Relaxed structures: Fm-3m SnF3(111) on P21/c Ba2TiO4(010)

2 cells of SnF3(111) on 1 of Ba2TiO4(010), with [1-10] along [100]; the film is strained by +1.9% and −4.0% in the plane and +2.0% along its normal. The learned potential PET-MAD placed the film on the substrate, for up to three pairs of terminations. DFT then relaxed up to 6 Å on each side of the interface, with the rest of the substrate held and the rest of the film rigid, and the same atoms of each slab alone.

The interface (20 Ba, 48 F, 40 O, 16 Sn and 10 Ti atoms), relaxed in r2SCAN+rVV10:
134
Lattice="6.0955 0 0 -0.6258 10.4784 0 0 0 51.2" pbc="T T F"
Ba 1.242 2.204 6.947
O 0.385 10.224 6.872
O 2.533 4.056 8.125
Ba 1.255 6.391 8.062
O 4.889 5.83 8.276
O 5.377 2.823 8.367
Ti 0.965 9.762 8.485
O 2.451 8.732 8.716
Ti 4.248 4.24 8.791
O 2.009 0.936 9.185
Ba 4.633 0.496 9.414
O -0.347 9.038 9.526
O 1.385 5.982 10.511
Ba 4.061 7.257 10.472
Ba 1.417 3.168 10.605
O 4.082 4.382 10.585
Ba 0.886 9.657 11.832
O 5.98 1.441 11.922
O 3.537 9.712 11.969
Ti 1.098 6.106 12.28
O 3.047 1.958 12.387
O -0.314 7.197 12.624
Ti 4.459 0.866 12.732
O 0.792 4.468 13.037
O 2.63 6.692 13.078
Ba 4.205 4.447 13.214
O 0.733 9.768 14.336
Ba 1.254 2.08 14.416
Ba 4.216 8.399 14.422
O 4.737 0.71 14.502
Ba 1.265 6.032 15.624
O 2.839 3.786 15.76
O 4.678 6.011 15.802
Ti 1.011 9.612 16.106
O 5.784 3.281 16.214
O 2.423 8.521 16.451
Ti 4.372 4.373 16.558
O 1.943 0.772 16.863
O -0.521 9.025 16.905
Ba 4.626 0.793 17.041
Ba 1.481 3.159 18.242
O 1.376 5.949 18.163
Ba 3.989 7.319 18.249
O 4.094 4.529 18.329
Ba 0.844 9.686 19.451
O 5.991 1.453 19.587
O 3.527 9.707 19.628
Ti 1.098 6.106 19.933
O 3.047 1.958 20.041
O -0.305 7.211 20.27
Ti 4.464 0.864 20.39
O 0.795 4.483 20.722
O 2.625 6.695 20.704
Ba 4.203 4.493 20.858
Ba 1.239 2.127 22.01
Ba 4.129 8.38 22.003
O 0.994 9.87 21.979
O 4.873 0.64 22.13
O 3.543 3.212 23.077
O 4.519 5.843 23.559
Ba 1.084 6.11 23.66
Ti 1.008 9.671 23.747
O 2.501 8.674 24.118
O -0.48 8.733 24.178
O -0.01 3.556 24.281
Ti 4.239 4.23 24.313
O 1.668 0.96 24.405
Ba 4.592 0.686 24.646
O 2.626 4.588 25.258
Sn 1.363 2.889 25.69
Ba 3.974 7.508 25.954
F 4.217 2.796 26.308
F 1.067 7.531 26.356
F 5.329 5.143 26.531
F 5.482 9.843 26.743
F 2.37 9.968 26.732
Sn 0.922 9.017 27.669
Sn 4.351 4.054 27.887
F 3.1 5.582 27.877
F 5.772 2.807 28.491
F 5.598 7.866 28.498
F 2.387 8.142 28.667
F 3.019 2.984 28.863
F 0.75 10.356 29.113
F 5 5.045 29.482
Sn 1.258 2.003 30.17
Sn 4.058 7.096 30.185
F 2.961 1.043 31.568
F 5.706 1.17 31.597
F 1.051 3.927 31.56
F 5.696 6.282 31.568
F 2.346 6.41 31.597
F 3.786 9.166 31.56
Sn 4.365 0.279 32.739
Sn 1.004 5.519 32.739
F 4.31 1.871 33.917
F 5.755 4.629 33.876
F 2.41 4.764 33.91
F 0.95 7.11 33.917
F 2.394 9.868 33.876
F 5.145 10.003 33.91
Sn 4.158 3.772 35.296
Sn 0.798 9.011 35.296
F 1.26 0.434 36.672
F 5.905 2.789 36.68
F 2.554 2.917 36.709
F 3.995 5.674 36.672
F 2.544 8.028 36.68
F 5.289 8.156 36.709
Sn 1.213 2.026 37.85
Sn 3.948 7.265 37.85
F 5.963 1.136 38.987
F 2.619 1.271 39.022
F 1.158 3.617 39.028
F 2.603 6.375 38.987
F 5.354 6.51 39.022
F 3.893 8.856 39.028
Sn 0.927 5.424 40.346
Sn 4.334 0.289 40.453
F 5.018 4.327 40.785
F 1.386 8.055 40.857
F 2.419 3.505 41.23
F 5.469 9.821 41.558
F 4.788 1.988 42.114
F 2.067 10.43 42.23
Sn 3.974 3.764 42.372
F 3.252 5.73 42.459
Sn 0.852 8.91 42.536
F 5.587 7.333 42.609
F 5.346 4.743 43.459
F 2.369 7.967 43.481
F 3.061 3.451 44.024
Sn 4.206 6.691 44.099
F 0.089 9.354 44.261

The strained slab of Fm-3m SnF3(111) alone (48 F and 16 Sn atoms), relaxed in r2SCAN+rVV10:
64
Lattice="6.0955 0 0 -0.6258 10.4784 0 0 0 32" pbc="T T F"
F 4.828 3.272 7.102
Sn 1.119 6.187 7.404
F 1.707 8.529 7.354
F 3.175 5.381 7.847
F 5.546 7.872 8.384
Sn 4.249 3.932 8.79
F -0.161 5.08 8.814
F 2.582 2.901 8.947
F 0.959 0.26 9.017
Sn 0.97 8.905 9.158
F 1.642 6.937 9.345
F 5.316 2.605 9.84
F 2.703 9.376 9.867
F 3.819 4.855 10.46
Sn 1.182 2.026 10.809
Sn 4.103 7.323 10.943
F 0.076 8.701 10.894
F 2.976 1.046 12.226
F 1.066 3.93 12.218
F 5.711 6.285 12.226
F 3.801 9.169 12.218
F 5.721 1.173 12.255
F 2.361 6.413 12.255
Sn 4.38 0.282 13.396
Sn 1.019 5.521 13.396
F 5.77 4.632 14.534
F 2.409 9.871 14.534
F 4.325 1.873 14.575
F 2.425 4.767 14.568
F 0.965 7.113 14.575
F 5.16 10.006 14.568
Sn 4.173 3.775 15.953
Sn 0.813 9.014 15.953
F 1.275 0.438 17.329
F 5.92 2.792 17.337
F 4.01 5.677 17.329
F 2.559 8.031 17.337
F 2.569 2.92 17.366
F 5.304 8.159 17.366
Sn 1.228 2.029 18.508
Sn 3.963 7.268 18.508
F 5.978 1.139 19.645
F 2.618 6.378 19.645
F 2.634 1.274 19.679
F 1.173 3.62 19.686
F 5.369 6.513 19.679
F 3.908 8.859 19.686
Sn 0.942 5.427 21.003
Sn 4.349 0.292 21.11
F 5.033 4.33 21.442
F 1.401 8.058 21.515
F 2.434 3.508 21.888
F 5.484 9.824 22.216
F 4.803 1.991 22.772
F 2.082 10.433 22.888
Sn 3.989 3.767 23.029
F 3.267 5.733 23.116
Sn 0.867 8.913 23.194
F 5.602 7.336 23.267
F 5.361 4.746 24.117
F 2.384 7.97 24.139
F 3.076 3.454 24.682
Sn 4.221 6.694 24.756
F 0.104 9.357 24.919
